Relaxed structures: P63mc GaN(11-20) on Pnma Sb2S3(100)

3 cells of GaN(11-20) on 2 of Sb2S3(100), with [1-101] along [010]; the film is strained by +3.7% and −3.0% in the plane and +0.3% along its normal. The learned potential PET-MAD placed the film on the substrate, for up to three pairs of terminations. DFT then relaxed up to 6 Å on each side of the interface, with the rest of the substrate held and the rest of the film rigid, and the same atoms of each slab alone.

The interface (72 Ga, 72 N, 48 S and 32 Sb atoms), relaxed in r2SCAN+rVV10:
224
Lattice="-7.6777 0 0 -3.8389 -11.2201 0 0 0 56" pbc="T T F"
S -10.566 -9.139 7.224
S -6.727 -9.139 7.224
Sb -8.645 -10.792 7.913
Sb -4.806 -10.792 7.913
S -8.645 -6.275 7.965
S -4.806 -6.275 7.965
S -6.722 -1.448 9.041
S -2.883 -1.448 9.041
Sb -6.726 -7.391 9.152
Sb -2.887 -7.391 9.152
Sb -8.642 -3.622 9.901
Sb -4.803 -3.622 9.901
S -8.642 -9.914 10.184
S -4.803 -9.914 10.184
S -6.724 -4.971 10.936
S -2.885 -4.971 10.936
Sb -6.729 -0.419 11.277
Sb -2.89 -0.419 11.277
S -4.805 -2.197 11.952
S -0.966 -2.197 11.952
S -6.718 -7.751 12.954
S -2.879 -7.751 12.954
Sb -8.637 -5.997 13.607
Sb -4.799 -5.997 13.607
S -8.637 -10.539 13.878
S -4.799 -10.539 13.878
S -6.718 -4.241 14.727
S -2.879 -4.241 14.727
Sb -10.557 -9.272 14.972
Sb -6.718 -9.272 14.972
Sb -4.799 -1.948 15.628
Sb -0.96 -1.948 15.628
S -8.637 -6.979 15.872
S -4.799 -6.979 15.872
S -6.718 -0.681 16.721
S -2.879 -0.681 16.721
Sb -6.718 -5.224 16.993
Sb -2.879 -5.224 16.993
S -8.637 -3.47 17.645
S -4.799 -3.47 17.645
S -10.557 -9.08 18.676
S -6.718 -9.08 18.676
Sb -8.637 -10.834 19.328
Sb -4.799 -10.834 19.328
S -8.637 -6.291 19.6
S -4.799 -6.291 19.6
S -6.718 -1.369 20.449
S -2.879 -1.369 20.449
Sb -6.718 -7.558 20.693
Sb -2.879 -7.558 20.693
Sb -8.637 -3.662 21.349
Sb -4.799 -3.662 21.349
S -8.637 -9.851 21.594
S -4.799 -9.851 21.594
S -6.718 -4.929 22.443
S -2.879 -4.929 22.443
Sb -6.718 -0.387 22.714
Sb -2.879 -0.387 22.714
S -4.799 -2.14 23.367
S -0.96 -2.14 23.367
S -6.727 -7.692 24.398
S -2.875 -7.704 24.403
Sb -8.664 -5.849 25.177
Sb -4.781 -5.826 25.196
S -8.65 -10.504 25.293
S -4.787 -10.489 25.285
S -6.716 -4.316 26.311
Sb -10.562 -9.04 26.444
S -2.886 -4.373 26.377
Sb -6.72 -8.948 26.475
Sb -4.783 -1.374 26.725
Sb -0.972 -1.37 26.707
S -8.628 -7.168 27.311
S -4.813 -7.17 27.315
S -6.725 -0.632 28.142
S -2.871 -0.622 28.179
Sb -6.763 -5.225 28.705
Sb -2.885 -5.172 28.92
S -4.857 -3.56 29.145
S -8.62 -3.468 29.089
N -3.404 -9.102 31.248
N -6.623 -8.52 31.253
N -7.264 -5.375 31.256
N -2.781 -4.753 31.266
N -3.401 -1.611 31.346
N -6.6 -1.033 31.317
Ga -8.669 -4.073 31.358
Ga -4.094 -3.343 31.355
Ga -3.954 -10.866 31.46
Ga -4.856 -7.994 31.467
Ga -7.806 -7.137 31.515
Ga -4.836 -0.484 31.485
Ga -6.744 -9.649 32.817
Ga -9.945 -9 32.812
N -4.687 -6.652 32.833
Ga -2.911 -5.888 32.806
Ga -6.099 -5.262 32.821
Ga -6.745 -2.156 32.848
Ga -2.26 -1.513 32.838
N -5.291 -10.986 32.851
N -8.526 -10.369 32.861
N -9.155 -7.252 32.853
N -5.315 -3.526 32.855
N -8.524 -2.901 32.862
N -3.374 -9.118 34.447
N -6.603 -8.534 34.444
N -7.218 -5.392 34.439
N -2.768 -4.794 34.429
Ga -4.181 -3.396 34.449
Ga -4.173 -10.88 34.469
Ga -4.819 -7.763 34.462
Ga -8.02 -7.148 34.476
Ga -8.66 -4.024 34.451
N -3.375 -1.64 34.467
N -6.6 -1.049 34.468
Ga -4.816 -0.279 34.472
N -5.301 -10.996 36.044
N -8.521 -10.387 36.047
Ga -6.734 -9.628 36.04
Ga -9.945 -9.011 36.041
N -9.145 -7.254 36.045
N -4.683 -6.652 36.038
Ga -2.9 -5.881 36.033
Ga -6.107 -5.27 36.037
N -5.299 -3.52 36.04
N -8.521 -2.92 36.039
Ga -6.735 -2.153 36.046
Ga -2.263 -1.535 36.045
Ga -4.185 -10.883 37.633
N -3.38 -9.127 37.633
N -6.601 -8.526 37.633
Ga -4.816 -7.757 37.633
Ga -8.024 -7.143 37.633
N -7.219 -5.387 37.633
N -2.762 -4.786 37.633
Ga -8.655 -4.017 37.633
Ga -4.185 -3.403 37.633
N -3.38 -1.647 37.633
N -6.601 -1.046 37.633
Ga -4.816 -0.277 37.633
N -5.3 -10.997 39.229
N -8.52 -10.396 39.229
Ga -6.736 -9.627 39.229
Ga -9.943 -9.012 39.229
N -9.139 -7.257 39.229
N -4.681 -6.656 39.229
Ga -2.897 -5.887 39.229
Ga -6.104 -5.272 39.229
N -5.3 -3.517 39.229
N -8.52 -2.916 39.229
Ga -6.736 -2.147 39.229
Ga -2.265 -1.532 39.229
Ga -4.185 -10.883 40.825
N -3.38 -9.127 40.825
N -6.601 -8.526 40.825
Ga -4.816 -7.757 40.825
Ga -8.024 -7.143 40.825
N -7.219 -5.387 40.825
N -2.762 -4.786 40.825
Ga -8.655 -4.017 40.825
Ga -4.185 -3.403 40.825
N -3.38 -1.647 40.825
N -6.601 -1.046 40.825
Ga -4.816 -0.277 40.825
N -5.3 -10.997 42.421
N -8.52 -10.396 42.42
Ga -6.736 -9.627 42.42
Ga -9.943 -9.012 42.421
N -9.139 -7.257 42.421
N -4.681 -6.656 42.42
Ga -2.897 -5.887 42.42
Ga -6.104 -5.272 42.421
N -5.3 -3.517 42.421
N -8.52 -2.916 42.42
Ga -6.736 -2.147 42.42
Ga -2.265 -1.532 42.421
Ga -4.185 -10.883 44.017
N -3.38 -9.127 44.017
N -6.601 -8.526 44.016
Ga -4.816 -7.757 44.016
Ga -8.024 -7.143 44.017
N -7.219 -5.387 44.017
N -2.762 -4.786 44.016
Ga -8.655 -4.017 44.016
Ga -4.185 -3.403 44.017
N -3.38 -1.647 44.017
N -6.601 -1.046 44.016
Ga -4.816 -0.277 44.016
N -5.292 -10.995 45.613
N -8.521 -10.409 45.614
Ga -6.736 -9.637 45.588
Ga -9.932 -9.014 45.588
N -9.131 -7.255 45.613
N -4.682 -6.669 45.614
Ga -2.898 -5.897 45.588
Ga -6.093 -5.274 45.588
N -5.292 -3.515 45.613
N -8.521 -2.929 45.614
Ga -6.736 -2.156 45.588
Ga -2.254 -1.535 45.588
Ga -4.177 -10.867 47.246
N -3.377 -9.127 47.212
N -6.607 -8.52 47.207
Ga -4.829 -7.774 47.242
Ga -8.016 -7.127 47.246
N -7.216 -5.386 47.212
N -2.768 -4.779 47.207
Ga -8.668 -4.034 47.242
Ga -4.177 -3.387 47.246
N -3.377 -1.647 47.212
N -6.607 -1.039 47.207
Ga -4.829 -0.294 47.242
Ga -6.773 -9.852 48.575
Ga -9.702 -8.985 48.576
Ga -2.934 -6.112 48.575
Ga -5.863 -5.245 48.576
Ga -6.773 -2.372 48.575
Ga -2.025 -1.505 48.576
N -5.324 -10.968 48.793
N -8.536 -10.392 48.795
N -9.163 -7.228 48.793
N -4.697 -6.652 48.795
N -5.324 -3.488 48.793
N -8.536 -2.912 48.795

The strained slab of P63mc GaN(11-20) alone (72 Ga and 72 N atoms), relaxed in r2SCAN+rVV10:
144
Lattice="-7.6777 0 0 -3.8389 -11.2201 0 0 0 30.72" pbc="T T F"
N -3.411 -9.101 6.596
N -6.619 -8.517 6.598
N -7.25 -5.361 6.596
N -2.78 -4.777 6.598
N -3.411 -1.621 6.596
N -6.619 -1.037 6.598
Ga -3.955 -10.856 6.804
Ga -4.857 -7.98 6.804
Ga -7.794 -7.116 6.804
Ga -8.696 -4.24 6.804
Ga -3.955 -3.376 6.804
Ga -4.857 -0.5 6.804
Ga -6.754 -9.641 8.145
Ga -9.942 -8.997 8.14
Ga -2.915 -5.901 8.145
Ga -6.103 -5.257 8.14
Ga -6.754 -2.161 8.145
Ga -2.264 -1.517 8.14
N -5.306 -10.996 8.176
N -8.531 -10.387 8.18
N -9.145 -7.256 8.176
N -4.692 -6.647 8.18
N -5.306 -3.516 8.176
N -8.531 -2.907 8.18
Ga -4.182 -10.884 9.796
N -3.378 -9.125 9.778
N -6.608 -8.538 9.779
Ga -4.824 -7.764 9.795
Ga -8.021 -7.144 9.796
N -7.217 -5.385 9.778
N -2.769 -4.798 9.779
Ga -8.663 -4.024 9.795
Ga -4.182 -3.404 9.796
N -3.378 -1.645 9.778
N -6.608 -1.058 9.779
Ga -4.824 -0.284 9.795
N -5.306 -10.999 11.374
N -8.526 -10.395 11.374
Ga -6.741 -9.63 11.37
Ga -9.949 -9.014 11.368
N -9.145 -7.259 11.374
N -4.687 -6.655 11.374
Ga -2.902 -5.89 11.369
Ga -6.111 -5.274 11.368
N -5.306 -3.519 11.374
N -8.526 -2.915 11.374
Ga -6.741 -2.15 11.369
Ga -2.272 -1.534 11.368
Ga -4.189 -10.885 12.964
N -3.385 -9.13 12.964
N -6.605 -8.529 12.963
Ga -4.821 -7.76 12.963
Ga -8.028 -7.145 12.964
N -7.224 -5.39 12.964
N -2.766 -4.789 12.963
Ga -8.66 -4.02 12.963
Ga -4.189 -3.405 12.964
N -3.385 -1.65 12.964
N -6.605 -1.049 12.963
Ga -4.821 -0.28 12.963
N -5.304 -11 14.56
N -8.525 -10.399 14.559
Ga -6.74 -9.63 14.559
Ga -9.948 -9.015 14.56
N -9.143 -7.26 14.56
N -4.686 -6.659 14.559
Ga -2.901 -5.89 14.559
Ga -6.109 -5.275 14.56
N -5.304 -3.52 14.56
N -8.525 -2.919 14.559
Ga -6.74 -2.15 14.559
Ga -2.27 -1.535 14.56
Ga -4.189 -10.885 16.155
N -3.385 -9.13 16.155
N -6.605 -8.529 16.155
Ga -4.821 -7.76 16.155
Ga -8.028 -7.145 16.155
N -7.224 -5.39 16.155
N -2.766 -4.789 16.155
Ga -8.66 -4.02 16.155
Ga -4.189 -3.405 16.155
N -3.385 -1.65 16.155
N -6.605 -1.049 16.155
Ga -4.821 -0.28 16.155
N -5.304 -11 17.751
N -8.525 -10.399 17.751
Ga -6.74 -9.63 17.751
Ga -9.948 -9.015 17.751
N -9.143 -7.26 17.751
N -4.686 -6.659 17.751
Ga -2.901 -5.89 17.751
Ga -6.109 -5.275 17.751
N -5.304 -3.52 17.751
N -8.525 -2.919 17.751
Ga -6.74 -2.15 17.751
Ga -2.27 -1.535 17.751
Ga -4.189 -10.885 19.347
N -3.385 -9.13 19.347
N -6.605 -8.529 19.347
Ga -4.821 -7.76 19.347
Ga -8.028 -7.145 19.347
N -7.224 -5.39 19.347
N -2.766 -4.789 19.347
Ga -8.66 -4.02 19.347
Ga -4.189 -3.405 19.347
N -3.385 -1.65 19.347
N -6.605 -1.049 19.347
Ga -4.821 -0.28 19.347
N -5.297 -10.998 20.944
N -8.526 -10.412 20.944
Ga -6.741 -9.639 20.918
Ga -9.936 -9.017 20.918
N -9.135 -7.257 20.944
N -4.687 -6.671 20.944
Ga -2.902 -5.899 20.918
Ga -6.097 -5.277 20.918
N -5.296 -3.517 20.944
N -8.526 -2.931 20.944
Ga -6.741 -2.159 20.918
Ga -2.258 -1.537 20.918
N -3.382 -9.129 22.542
N -6.612 -8.522 22.537
N -7.221 -5.389 22.542
N -2.773 -4.782 22.537
N -3.382 -1.649 22.542
N -6.612 -1.042 22.537
Ga -4.182 -10.869 22.576
Ga -4.833 -7.777 22.572
Ga -8.021 -7.129 22.576
Ga -8.672 -4.037 22.572
Ga -4.182 -3.389 22.576
Ga -4.833 -0.296 22.572
Ga -6.778 -9.855 23.906
Ga -9.707 -8.988 23.906
Ga -2.939 -6.115 23.906
Ga -5.868 -5.248 23.906
Ga -6.778 -2.375 23.906
Ga -2.029 -1.508 23.906
N -5.329 -10.97 24.123
N -8.54 -10.394 24.125
N -9.168 -7.23 24.123
N -4.702 -6.654 24.125
N -5.329 -3.49 24.123
N -8.54 -2.914 24.125
